Relaxed structures from a DFT study of S at the Σ7 (111) twist grain boundary in fcc Cu

They can include metastable forms and reference structures, such as a clean host or a free molecule. Learned potentials proposed many of the starting structures, and made any amorphous part.

A periodic cell (Cu272S), relaxed in r2SCAN with the first 42 atoms held:
273
Lattice="10.0342 5.7932 0 -10.0342 5.7932 0 0.9193 1.8469 27.0566" pbc="T T T"
Cu -2.649 2.04 0.041
Cu -4.966 2.892 0.038
Cu 1.723 2.892 0.038
Cu -0.711 3.716 0.015
Cu 5.978 3.716 0.015
Cu -7.898 6.226 0.034
Cu -1.209 6.226 0.034
Cu 5.481 6.226 0.034
Cu -5.994 7.833 0.041
Cu 0.696 7.833 0.041
Cu -1.621 8.685 0.038
Cu 2.634 9.509 0.015
Cu -0.296 1.278 0.087
Cu -3.052 4.601 0.088
Cu 3.637 4.601 0.088
Cu -5.489 5.315 0.107
Cu 1.201 5.315 0.107
Cu 7.89 5.315 0.107
Cu -3.64 7.071 0.087
Cu 3.049 7.071 0.087
Cu 0.293 10.394 0.088
Cu 1.228 2.668 24.914
Cu -2.705 5.989 24.91
Cu 3.984 5.988 24.91
Cu -4.551 7.746 24.891
Cu 2.138 7.746 24.891
Cu 8.828 7.746 24.891
Cu -2.117 8.461 24.914
Cu 4.572 8.461 24.914
Cu 0.64 11.782 24.91
Cu 3.565 3.552 24.982
Cu -0.69 4.374 24.962
Cu -5.063 5.232 24.956
Cu 1.626 5.232 24.956
Cu -6.964 6.836 24.963
Cu -0.274 6.836 24.963
Cu 6.415 6.836 24.963
Cu 0.22 9.345 24.982
Cu 6.91 9.345 24.982
Cu -4.034 10.167 24.962
Cu 2.655 10.167 24.962
Cu -1.718 11.024 24.956
Cu 2.633 1.772 2.12
Cu 0.25 2.617 2.111
Cu -2.139 3.42 2.108
Cu 4.551 3.42 2.107
Cu -4.522 4.25 2.134
Cu 2.168 4.251 2.134
Cu -6.94 5.082 2.115
Cu -0.25 5.083 2.115
Cu 6.439 5.082 2.115
Cu -9.315 5.928 2.131
Cu -2.626 5.927 2.132
Cu 4.064 5.927 2.131
Cu -5.022 6.735 2.132
Cu 1.669 6.735 2.133
Cu 8.358 6.735 2.132
Cu -0.712 7.564 2.12
Cu 5.978 7.565 2.12
Cu -3.094 8.411 2.112
Cu 3.595 8.41 2.111
Cu 1.206 9.213 2.107
Cu -1.177 10.044 2.134
Cu 1.199 1.487 4.182
Cu -1.187 2.309 4.18
Cu -3.574 3.133 4.185
Cu 3.114 3.134 4.183
Cu -5.968 3.968 4.184
Cu 0.721 3.968 4.182
Cu -1.67 4.789 4.181
Cu 5.019 4.79 4.179
Cu -4.057 5.62 4.19
Cu 2.634 5.62 4.19
Cu 9.322 5.619 4.19
Cu -6.449 6.445 4.184
Cu 0.241 6.446 4.186
Cu 6.931 6.444 4.184
Cu -2.147 7.28 4.185
Cu 4.545 7.28 4.182
Cu -4.533 8.103 4.18
Cu 2.158 8.104 4.18
Cu -0.23 8.926 4.183
Cu -2.623 9.761 4.184
Cu 1.673 10.583 4.178
Cu -0.236 1.189 6.245
Cu 1.675 2.844 6.245
Cu -0.714 3.671 6.246
Cu -3.103 4.498 6.244
Cu 3.585 4.498 6.246
Cu 1.197 5.327 6.247
Cu -7.883 6.153 6.242
Cu -1.194 6.154 6.241
Cu 5.497 6.154 6.243
Cu 3.11 6.983 6.244
Cu -5.97 7.809 6.247
Cu 7.41 7.808 6.247
Cu -1.67 8.637 6.246
Cu 5.02 8.638 6.246
Cu -4.059 9.467 6.244
Cu 2.63 9.467 6.245
Cu 0.24 10.29 6.245
Cu -5.492 5.328 6.251
Cu 7.888 5.327 6.251
Cu -3.584 6.984 6.251
Cu 0.721 7.809 6.25
Cu 0.235 2.557 8.309
Cu -2.152 3.381 8.31
Cu 4.542 3.38 8.309
Cu -4.535 4.205 8.308
Cu 2.15 4.205 8.306
Cu -6.924 5.035 8.313
Cu -0.236 5.039 8.304
Cu 6.457 5.039 8.309
Cu -2.627 5.864 8.303
Cu 4.064 5.861 8.303
Cu -5.015 6.693 8.32
Cu 1.679 6.688 8.31
Cu 8.366 6.692 8.313
Cu -7.404 7.516 8.31
Cu -0.714 7.513 8.307
Cu 5.974 7.518 8.309
Cu 3.583 8.345 8.306
Cu -3.107 8.35 8.31
Cu 1.196 9.169 8.314
Cu -1.193 9.994 8.308
Cu 0.715 11.651 8.302
Cu 1.157 1.463 10.333
Cu -1.202 2.272 10.391
Cu -3.582 3.076 10.382
Cu 3.109 3.099 10.369
Cu 0.72 3.929 10.377
Cu -1.665 4.749 10.358
Cu 5.029 4.745 10.364
Cu -4.053 5.555 10.371
Cu 2.635 5.562 10.366
Cu -6.414 6.396 10.377
Cu 0.258 6.399 10.37
Cu 6.94 6.409 10.376
Cu -2.16 7.235 10.358
Cu 4.53 7.225 10.36
Cu -4.545 8.059 10.392
Cu 2.149 8.052 10.386
Cu -0.25 8.863 10.381
Cu -2.634 9.712 10.376
Cu 4.081 9.692 10.37
Cu 1.669 10.505 10.355
Cu -0.74 11.345 10.363
S -7.945 6.183 12.235
Cu -3.034 4.417 12.423
Cu 3.631 4.403 12.425
Cu -1.187 6.162 12.371
Cu 5.499 6.151 12.378
Cu -3.615 6.888 12.421
Cu 3.077 6.863 12.424
Cu 0.264 10.16 12.44
Cu 1.615 2.812 12.487
Cu -0.682 3.652 12.454
Cu -5.417 5.256 12.492
Cu 1.215 5.278 12.468
Cu 7.894 5.275 12.465
Cu 9.715 6.887 12.452
Cu -5.968 7.785 12.504
Cu 0.717 7.769 12.473
Cu 7.399 7.786 12.48
Cu -1.73 8.594 12.459
Cu 4.986 8.586 12.458
Cu -4.034 9.438 12.452
Cu 2.687 9.371 12.463
Cu 2.131 11.588 14.542
Cu -1.752 3.314 14.593
Cu 0.688 4.128 14.588
Cu -3.648 5.018 14.629
Cu 3.046 5.038 14.627
Cu -5.466 6.636 14.627
Cu 1.183 6.619 14.598
Cu 7.876 6.619 14.592
Cu -3.065 7.497 14.636
Cu 3.606 7.5 14.634
Cu 5.987 8.245 14.614
Cu -0.698 8.261 14.604
Cu -5.079 9.106 14.598
Cu 1.6 9.101 14.603
Cu -2.661 9.914 14.581
Cu 4.039 9.906 14.591
Cu -0.319 10.819 14.643
Cu 0.23 1.731 14.681
Cu 2.656 2.525 14.659
Cu -1.225 5.749 14.679
Cu 5.466 5.75 14.684
Cu -6.471 5.516 16.641
Cu 1.174 10.493 16.647
Cu -0.273 3.057 16.695
Cu 2.121 3.869 16.689
Cu -2.185 4.68 16.695
Cu 4.503 4.679 16.697
Cu 0.23 5.517 16.685
Cu 6.922 5.509 16.681
Cu -4.067 6.353 16.697
Cu 2.609 6.357 16.687
Cu 9.296 6.356 16.696
Cu -8.371 7.168 16.669
Cu -1.683 7.172 16.695
Cu 5 7.171 16.696
Cu -5.983 7.994 16.696
Cu 0.698 7.995 16.684
Cu 7.387 7.991 16.684
Cu -3.609 8.837 16.676
Cu 3.076 8.835 16.676
Cu -1.219 9.646 16.673
Cu 5.47 9.647 16.673
Cu 1.175 2.744 18.742
Cu 5.954 4.404 18.748
Cu -5.04 5.233 18.733
Cu -6.947 6.881 18.742
Cu 6.43 6.884 18.749
Cu -4.556 7.715 18.75
Cu 2.131 7.717 18.746
Cu -2.17 8.544 18.747
Cu 4.517 8.544 18.745
Cu 0.223 9.374 18.735
Cu 2.608 10.201 18.731
Cu -1.688 11.023 18.747
Cu 0.701 11.851 18.74
Cu -3.129 3.572 18.752
Cu 3.56 3.571 18.755
Cu -0.737 4.408 18.756
Cu 1.656 5.234 18.753
Cu -2.644 6.058 18.755
Cu 4.042 6.057 18.752
Cu -0.257 6.886 18.754
Cu 8.819 7.717 18.751
Cu -1.695 3.287 20.816
Cu 0.7 4.119 20.81
Cu -3.606 4.945 20.811
Cu 3.087 4.943 20.817
Cu -1.215 5.769 20.819
Cu 5.473 5.767 20.814
Cu -5.519 6.602 20.809
Cu 1.17 6.604 20.813
Cu 7.859 6.602 20.81
Cu -3.126 7.428 20.808
Cu 3.562 7.428 20.806
Cu 10.252 7.425 20.806
Cu -7.431 8.253 20.815
Cu -0.739 8.259 20.811
Cu 5.946 8.256 20.815
Cu -5.038 9.079 20.814
Cu 1.651 9.082 20.807
Cu -2.645 9.914 20.812
Cu 4.042 9.916 20.805
Cu -0.257 10.737 20.812
Cu 2.129 11.56 20.807
Cu -0.245 3.01 22.864
Cu 2.136 3.84 22.889
Cu -2.165 4.644 22.886
Cu 4.526 4.643 22.887
Cu 0.219 5.488 22.878
Cu 6.907 5.489 22.878
Cu -4.091 6.319 22.864
Cu 2.599 6.319 22.864
Cu -8.385 7.126 22.867
Cu -1.694 7.129 22.868
Cu 4.993 7.128 22.868
Cu -6.009 7.971 22.883
Cu 0.681 7.973 22.882
Cu 7.369 7.972 22.882
Cu -3.59 8.803 22.863
Cu 3.099 8.805 22.861
Cu -1.208 9.634 22.889
Cu 5.48 9.635 22.887
Cu 1.182 10.437 22.883
Cu 3.562 11.283 22.875
Cu -0.746 12.111 22.864

A periodic cell (Cu272S), relaxed in r2SCAN with the first 42 atoms held:
273
Lattice="10.0342 5.7932 0 -10.0342 5.7932 0 0.9193 1.8469 27.0566" pbc="T T T"
Cu -2.649 2.04 0.041
Cu -4.966 2.892 0.038
Cu 1.723 2.892 0.038
Cu -0.711 3.716 0.015
Cu 5.978 3.716 0.015
Cu -7.898 6.226 0.034
Cu -1.209 6.226 0.034
Cu 5.481 6.226 0.034
Cu -5.994 7.833 0.041
Cu 0.696 7.833 0.041
Cu -1.621 8.685 0.038
Cu 2.634 9.509 0.015
Cu -0.296 1.278 0.087
Cu -3.052 4.601 0.088
Cu 3.637 4.601 0.088
Cu -5.489 5.315 0.107
Cu 1.201 5.315 0.107
Cu 7.89 5.315 0.107
Cu -3.64 7.071 0.087
Cu 3.049 7.071 0.087
Cu 0.293 10.394 0.088
Cu 1.228 2.668 24.914
Cu -2.705 5.989 24.91
Cu 3.984 5.988 24.91
Cu -4.551 7.746 24.891
Cu 2.138 7.746 24.891
Cu 8.828 7.746 24.891
Cu -2.117 8.461 24.914
Cu 4.572 8.461 24.914
Cu 0.64 11.782 24.91
Cu 3.565 3.552 24.982
Cu -0.69 4.374 24.962
Cu -5.063 5.232 24.956
Cu 1.626 5.232 24.956
Cu -6.964 6.836 24.963
Cu -0.274 6.836 24.963
Cu 6.415 6.836 24.963
Cu 0.22 9.345 24.982
Cu 6.91 9.345 24.982
Cu -4.034 10.167 24.962
Cu 2.655 10.167 24.962
Cu -1.718 11.024 24.956
Cu 2.633 1.771 2.121
Cu 0.252 2.616 2.112
Cu -2.138 3.42 2.107
Cu 4.551 3.42 2.107
Cu -4.521 4.25 2.134
Cu 2.168 4.25 2.135
Cu -6.939 5.082 2.115
Cu -0.249 5.082 2.115
Cu 6.44 5.082 2.114
Cu -9.315 5.928 2.132
Cu -2.625 5.927 2.131
Cu 4.064 5.928 2.131
Cu -5.021 6.735 2.133
Cu 1.669 6.736 2.133
Cu 8.358 6.736 2.132
Cu -0.712 7.565 2.119
Cu 5.979 7.565 2.119
Cu -3.094 8.411 2.111
Cu 3.596 8.41 2.111
Cu 1.207 9.214 2.108
Cu -1.176 10.044 2.133
Cu 1.2 1.486 4.186
Cu -1.186 2.308 4.181
Cu -3.574 3.133 4.183
Cu 3.115 3.132 4.185
Cu -5.967 3.967 4.183
Cu 0.722 3.965 4.183
Cu -1.669 4.788 4.179
Cu 5.019 4.789 4.178
Cu -4.057 5.619 4.189
Cu 2.634 5.619 4.19
Cu 9.322 5.62 4.19
Cu -6.449 6.444 4.187
Cu 0.242 6.445 4.183
Cu 6.931 6.444 4.183
Cu -2.147 7.28 4.183
Cu 4.545 7.28 4.182
Cu -4.533 8.102 4.182
Cu 2.159 8.104 4.18
Cu -0.229 8.927 4.182
Cu -2.624 9.761 4.181
Cu 1.674 10.585 4.181
Cu -0.234 1.189 6.249
Cu -0.711 3.669 6.248
Cu -3.102 4.498 6.244
Cu 3.586 4.497 6.245
Cu 1.198 5.325 6.245
Cu 7.886 5.327 6.247
Cu -1.191 6.153 6.237
Cu 5.497 6.154 6.241
Cu -3.583 6.983 6.25
Cu 3.111 6.985 6.244
Cu 0.722 7.811 6.246
Cu 7.411 7.807 6.245
Cu -1.67 8.638 6.242
Cu 5.021 8.638 6.244
Cu -4.06 9.466 6.243
Cu 2.63 9.469 6.244
Cu 0.242 10.293 6.246
Cu 1.677 2.843 6.251
Cu -5.492 5.328 6.251
Cu -7.882 6.155 6.25
Cu -5.971 7.807 6.251
Cu 0.243 2.546 8.322
Cu -2.15 3.376 8.307
Cu 4.537 3.377 8.309
Cu -4.536 4.204 8.305
Cu 2.152 4.203 8.308
Cu -6.927 5.04 8.316
Cu -0.236 5.034 8.302
Cu 6.451 5.037 8.307
Cu -2.624 5.862 8.299
Cu 4.062 5.862 8.301
Cu -5.021 6.689 8.323
Cu 1.676 6.687 8.303
Cu 8.365 6.691 8.309
Cu -7.407 7.512 8.324
Cu -0.717 7.511 8.298
Cu 5.973 7.515 8.307
Cu -3.11 8.349 8.306
Cu 3.581 8.349 8.303
Cu 1.194 9.177 8.312
Cu -1.196 9.997 8.303
Cu 0.72 11.655 8.313
Cu 1.195 1.42 10.403
Cu -1.198 2.268 10.38
Cu -3.587 3.077 10.377
Cu 3.099 3.08 10.377
Cu 0.719 3.92 10.369
Cu -1.662 4.742 10.358
Cu 5.022 4.743 10.358
Cu -4.047 5.56 10.356
Cu 2.632 5.556 10.364
Cu -6.449 6.398 10.415
Cu 0.253 6.397 10.366
Cu 6.944 6.404 10.371
Cu -2.164 7.234 10.357
Cu 4.526 7.234 10.356
Cu 2.143 8.046 10.363
Cu -4.543 8.06 10.381
Cu -0.252 8.857 10.356
Cu -2.627 9.717 10.371
Cu 4.071 9.712 10.36
Cu 1.684 10.539 10.384
Cu -0.718 11.35 10.354
Cu 1.62 2.807 12.445
Cu -3.04 4.415 12.418
Cu 3.632 4.411 12.421
Cu -5.444 5.272 12.431
Cu -1.192 6.157 12.372
Cu 5.497 6.158 12.369
Cu -3.623 6.888 12.42
Cu 3.073 6.87 12.42
Cu 9.738 6.881 12.403
Cu 2.675 9.382 12.397
Cu -4.026 9.452 12.441
Cu 0.252 10.177 12.37
Cu -0.677 3.644 12.45
Cu 1.21 5.289 12.456
Cu 7.9 5.288 12.461
Cu -7.883 6.114 12.507
Cu -5.975 7.797 12.463
Cu 0.71 7.782 12.462
Cu 7.394 7.79 12.472
Cu -1.732 8.592 12.455
Cu 4.973 8.596 12.451
Cu 4.051 9.917 14.55
Cu 0.247 1.756 14.61
Cu 2.673 2.543 14.594
Cu -1.745 3.318 14.59
Cu 0.697 4.147 14.579
Cu -3.636 5.022 14.625
Cu 3.056 5.048 14.623
Cu 1.192 6.632 14.586
Cu 7.874 6.634 14.589
Cu -5.438 6.653 14.566
Cu -3.057 7.503 14.631
Cu 3.609 7.511 14.63
Cu -0.698 8.259 14.601
Cu 5.985 8.263 14.603
Cu -5.063 9.119 14.591
Cu 1.6 9.099 14.561
Cu -2.651 9.923 14.572
Cu -0.333 10.821 14.591
Cu -1.217 5.753 14.682
Cu 5.473 5.762 14.677
S 2.072 11.532 14.814
Cu -0.27 3.054 16.672
Cu 2.127 3.867 16.668
Cu -2.182 4.682 16.696
Cu 4.507 4.691 16.694
Cu -6.434 5.521 16.68
Cu 0.233 5.52 16.684
Cu 6.918 5.511 16.679
Cu -4.071 6.361 16.682
Cu 2.612 6.355 16.687
Cu 9.274 6.365 16.689
Cu -8.384 7.206 16.7
Cu -1.687 7.171 16.696
Cu 5.006 7.173 16.692
Cu -5.972 8.018 16.686
Cu 0.7 7.99 16.678
Cu 7.38 7.999 16.678
Cu -3.604 8.844 16.672
Cu 3.087 8.819 16.685
Cu -1.223 9.648 16.661
Cu 5.468 9.652 16.662
Cu 1.139 10.454 16.715
Cu 1.173 2.755 18.74
Cu -3.13 3.574 18.748
Cu -0.737 4.409 18.748
Cu 5.952 4.404 18.746
Cu -5.036 5.232 18.736
Cu 1.655 5.236 18.746
Cu -6.946 6.889 18.746
Cu 6.433 6.885 18.748
Cu -4.557 7.718 18.747
Cu 2.127 7.718 18.749
Cu 8.818 7.722 18.746
Cu -2.175 8.543 18.744
Cu 4.519 8.543 18.746
Cu 0.212 9.367 18.747
Cu 2.608 10.199 18.746
Cu -1.69 11.024 18.744
Cu 0.694 11.858 18.75
Cu 3.561 3.578 18.752
Cu -2.648 6.059 18.752
Cu 4.04 6.061 18.752
Cu -0.259 6.885 18.753
Cu -1.695 3.29 20.814
Cu 0.701 4.122 20.807
Cu -3.605 4.945 20.811
Cu 3.087 4.945 20.817
Cu -1.216 5.768 20.816
Cu 5.474 5.769 20.813
Cu -5.518 6.602 20.809
Cu 1.17 6.603 20.813
Cu 7.862 6.604 20.809
Cu -3.126 7.428 20.808
Cu 3.562 7.429 20.807
Cu 10.252 7.431 20.807
Cu -7.43 8.257 20.815
Cu -0.741 8.258 20.812
Cu 5.948 8.256 20.815
Cu -5.038 9.08 20.812
Cu 1.651 9.082 20.814
Cu -2.644 9.915 20.81
Cu 4.043 9.915 20.81
Cu -0.257 10.739 20.816
Cu 2.13 11.563 20.815
Cu -0.246 3.013 22.864
Cu 2.137 3.842 22.889
Cu -2.165 4.645 22.885
Cu 4.526 4.644 22.886
Cu 0.218 5.489 22.877
Cu 6.908 5.49 22.876
Cu -4.09 6.32 22.863
Cu 2.599 6.32 22.864
Cu -8.385 7.129 22.868
Cu -1.695 7.129 22.867
Cu 4.994 7.128 22.867
Cu -6.008 7.971 22.882
Cu 0.68 7.972 22.883
Cu 7.371 7.973 22.881
Cu -3.591 8.805 22.862
Cu 3.099 8.805 22.863
Cu -1.208 9.634 22.89
Cu 5.481 9.635 22.889
Cu 1.182 10.438 22.886
Cu 3.564 11.283 22.878
Cu -0.746 12.113 22.864

A periodic cell (Cu272S), relaxed in r2SCAN with the first 42 atoms held:
273
Lattice="10.0342 5.7932 0 -10.0342 5.7932 0 0.9193 1.8469 27.0566" pbc="T T T"
Cu -2.649 2.04 0.041
Cu -4.966 2.892 0.038
Cu 1.723 2.892 0.038
Cu -0.711 3.716 0.015
Cu 5.978 3.716 0.015
Cu -7.898 6.226 0.034
Cu -1.209 6.226 0.034
Cu 5.481 6.226 0.034
Cu -5.994 7.833 0.041
Cu 0.696 7.833 0.041
Cu -1.621 8.685 0.038
Cu 2.634 9.509 0.015
Cu -0.296 1.278 0.087
Cu -3.052 4.601 0.088
Cu 3.637 4.601 0.088
Cu -5.489 5.315 0.107
Cu 1.201 5.315 0.107
Cu 7.89 5.315 0.107
Cu -3.64 7.071 0.087
Cu 3.049 7.071 0.087
Cu 0.293 10.394 0.088
Cu 1.228 2.668 24.914
Cu -2.705 5.989 24.91
Cu 3.984 5.988 24.91
Cu -4.551 7.746 24.891
Cu 2.138 7.746 24.891
Cu 8.828 7.746 24.891
Cu -2.117 8.461 24.914
Cu 4.572 8.461 24.914
Cu 0.64 11.782 24.91
Cu 3.565 3.552 24.982
Cu -0.69 4.374 24.962
Cu -5.063 5.232 24.956
Cu 1.626 5.232 24.956
Cu -6.964 6.836 24.963
Cu -0.274 6.836 24.963
Cu 6.415 6.836 24.963
Cu 0.22 9.345 24.982
Cu 6.91 9.345 24.982
Cu -4.034 10.167 24.962
Cu 2.655 10.167 24.962
Cu -1.718 11.024 24.956
Cu 2.646 1.797 2.119
Cu 0.263 2.642 2.11
Cu -2.125 3.446 2.109
Cu 4.564 3.445 2.107
Cu -4.509 4.276 2.133
Cu 2.181 4.276 2.134
Cu -6.927 5.108 2.117
Cu -0.238 5.108 2.115
Cu 6.452 5.108 2.116
Cu -9.302 5.953 2.13
Cu -2.613 5.952 2.129
Cu 4.077 5.953 2.129
Cu -5.009 6.76 2.133
Cu 1.681 6.761 2.133
Cu 8.37 6.76 2.134
Cu -0.698 7.59 2.119
Cu 5.991 7.59 2.119
Cu -3.081 8.435 2.111
Cu 3.608 8.436 2.111
Cu 1.219 9.239 2.108
Cu -1.164 10.069 2.135
Cu 1.226 1.538 4.184
Cu -1.162 2.36 4.18
Cu -3.549 3.183 4.183
Cu 3.141 3.183 4.183
Cu -5.944 4.017 4.183
Cu 0.747 4.017 4.181
Cu -1.645 4.841 4.18
Cu 5.044 4.84 4.18
Cu -4.031 5.669 4.189
Cu 2.659 5.67 4.188
Cu 9.35 5.668 4.191
Cu -6.423 6.495 4.186
Cu 0.266 6.495 4.185
Cu 6.956 6.495 4.184
Cu -2.119 7.329 4.182
Cu 4.57 7.33 4.181
Cu -4.506 8.153 4.18
Cu 2.183 8.154 4.179
Cu -0.204 8.976 4.185
Cu -2.598 9.81 4.183
Cu 1.699 10.634 4.181
Cu -0.197 1.264 6.242
Cu -2.587 2.09 6.249
Cu 1.714 2.92 6.249
Cu -0.676 3.747 6.243
Cu -3.065 4.572 6.245
Cu 3.624 4.572 6.245
Cu -5.455 5.401 6.248
Cu 1.236 5.401 6.247
Cu 7.927 5.401 6.246
Cu -7.845 6.229 6.243
Cu -1.154 6.229 6.245
Cu 5.536 6.229 6.242
Cu -3.543 7.057 6.245
Cu 3.148 7.058 6.243
Cu -5.93 7.883 6.247
Cu 0.759 7.881 6.248
Cu -1.633 8.711 6.245
Cu 5.057 8.712 6.245
Cu -4.022 9.541 6.245
Cu 2.667 9.54 6.247
Cu 0.281 10.363 6.251
Cu 0.288 2.652 8.304
Cu -2.097 3.481 8.31
Cu 4.589 3.476 8.312
Cu -4.486 4.303 8.307
Cu 2.203 4.298 8.31
Cu -6.876 5.138 8.306
Cu -0.183 5.134 8.304
Cu 6.51 5.136 8.305
Cu -2.574 5.961 8.304
Cu 4.119 5.959 8.302
Cu -4.963 6.788 8.312
Cu 1.728 6.791 8.312
Cu 8.419 6.792 8.308
Cu -7.352 7.612 8.309
Cu -0.666 7.615 8.307
Cu 6.029 7.616 8.31
Cu -3.059 8.446 8.308
Cu 3.632 8.448 8.311
Cu 1.245 9.269 8.32
Cu -1.144 10.094 8.31
Cu 0.768 11.755 8.302
Cu 2.687 5.645 10.334
Cu 4.626 7.36 10.347
Cu 1.248 1.562 10.356
Cu -1.136 2.397 10.376
Cu -3.519 3.204 10.383
Cu 3.165 3.197 10.391
Cu 0.771 4.04 10.378
Cu -1.603 4.873 10.365
Cu 5.109 4.85 10.361
Cu -3.991 5.681 10.364
Cu -6.374 6.531 10.38
Cu 0.294 6.522 10.367
Cu 7.014 6.52 10.378
Cu -2.098 7.357 10.361
Cu -4.486 8.178 10.383
Cu 2.2 8.21 10.382
Cu -0.179 8.992 10.39
Cu -2.561 9.827 10.375
Cu 4.128 9.86 10.369
Cu 1.742 10.674 10.368
Cu -0.655 11.474 10.359
S 3.145 6.98 12.248
Cu -0.214 1.249 12.382
Cu -2.955 4.59 12.423
Cu -7.816 6.34 12.408
Cu -1.101 6.318 12.407
Cu 5.629 6.323 12.425
Cu -3.551 7.038 12.39
Cu 0.363 10.374 12.419
Cu 1.697 2.962 12.454
Cu -0.636 3.792 12.465
Cu 3.739 4.551 12.457
Cu -5.407 5.413 12.466
Cu 1.286 5.39 12.492
Cu 7.98 5.386 12.465
Cu -5.91 7.905 12.484
Cu 0.769 7.918 12.509
Cu 7.48 7.917 12.476
Cu -1.645 8.741 12.452
Cu 5.088 8.81 12.451
Cu -3.978 9.576 12.463
Cu 2.691 9.656 12.487
Cu 3.509 7.348 14.533
Cu 2.578 2.325 14.6
Cu -1.774 3.211 14.591
Cu 0.645 4.031 14.588
Cu -3.721 4.892 14.635
Cu -1.313 5.622 14.646
Cu 7.804 6.547 14.596
Cu -5.557 6.55 14.608
Cu -0.77 8.139 14.605
Cu 5.921 8.126 14.603
Cu -5.117 9.005 14.59
Cu 1.547 9.029 14.618
Cu -2.686 9.828 14.577
Cu 4.003 9.829 14.58
Cu -0.379 10.702 14.637
Cu 2.056 11.419 14.646
Cu 0.206 1.584 14.667
Cu 2.961 4.837 14.695
Cu 5.396 5.605 14.664
Cu 1.06 6.527 14.66
Cu -3.137 7.383 14.67
Cu 3.033 8.733 16.633
Cu -0.321 2.949 16.682
Cu 2.063 3.742 16.699
Cu -2.236 4.586 16.692
Cu 4.456 4.583 16.707
Cu -6.508 5.42 16.672
Cu 0.167 5.409 16.696
Cu 6.869 5.424 16.677
Cu -4.13 6.259 16.691
Cu 2.556 6.262 16.672
Cu 9.243 6.261 16.692
Cu -8.422 7.068 16.695
Cu -1.73 7.071 16.697
Cu 4.933 7.072 16.651
Cu -6.039 7.906 16.684
Cu 0.644 7.913 16.696
Cu 7.334 7.906 16.681
Cu -3.657 8.751 16.677
Cu -1.271 9.554 16.674
Cu 5.421 9.551 16.672
Cu 1.109 10.392 16.701
Cu -3.169 3.5 18.75
Cu 5.915 4.333 18.748
Cu -5.072 5.158 18.744
Cu 1.62 5.162 18.746
Cu 4.002 5.988 18.744
Cu -6.984 6.811 18.75
Cu 6.384 6.814 18.735
Cu -4.596 7.644 18.745
Cu 2.096 7.647 18.739
Cu 8.777 7.644 18.749
Cu -2.209 8.471 18.746
Cu 4.476 8.467 18.727
Cu 2.573 10.12 18.733
Cu -1.73 10.953 18.748
Cu 1.13 2.672 18.754
Cu 3.521 3.499 18.758
Cu -0.778 4.33 18.755
Cu -2.685 5.986 18.753
Cu -0.293 6.813 18.755
Cu 0.176 9.297 18.755
Cu 0.656 11.782 18.756
Cu -1.723 3.238 20.816
Cu 0.674 4.073 20.81
Cu -3.63 4.894 20.815
Cu 3.062 4.896 20.816
Cu -1.242 5.72 20.816
Cu 5.446 5.72 20.81
Cu -5.545 6.553 20.81
Cu 1.146 6.555 20.811
Cu 7.828 6.556 20.806
Cu -3.153 7.379 20.807
Cu 3.537 7.38 20.801
Cu 10.223 7.379 20.813
Cu -7.458 8.206 20.818
Cu -0.768 8.207 20.817
Cu 5.919 8.207 20.81
Cu -5.065 9.031 20.813
Cu 1.625 9.032 20.811
Cu -2.672 9.866 20.81
Cu 4.018 9.863 20.803
Cu -0.286 10.69 20.819
Cu 2.103 11.509 20.809
Cu -0.259 2.987 22.863
Cu 2.123 3.816 22.889
Cu -2.178 4.619 22.887
Cu 4.513 4.619 22.886
Cu 0.205 5.465 22.878
Cu 6.893 5.465 22.877
Cu -4.105 6.294 22.865
Cu 2.587 6.295 22.864
Cu -8.399 7.101 22.868
Cu -1.709 7.103 22.87
Cu 4.98 7.103 22.866
Cu -6.022 7.946 22.883
Cu 0.668 7.947 22.883
Cu 7.356 7.947 22.883
Cu -3.604 8.78 22.862
Cu 3.085 8.779 22.86
Cu -1.223 9.609 22.888
Cu 5.466 9.609 22.887
Cu 1.168 10.412 22.887
Cu 3.549 11.256 22.875
Cu -0.762 12.087 22.865
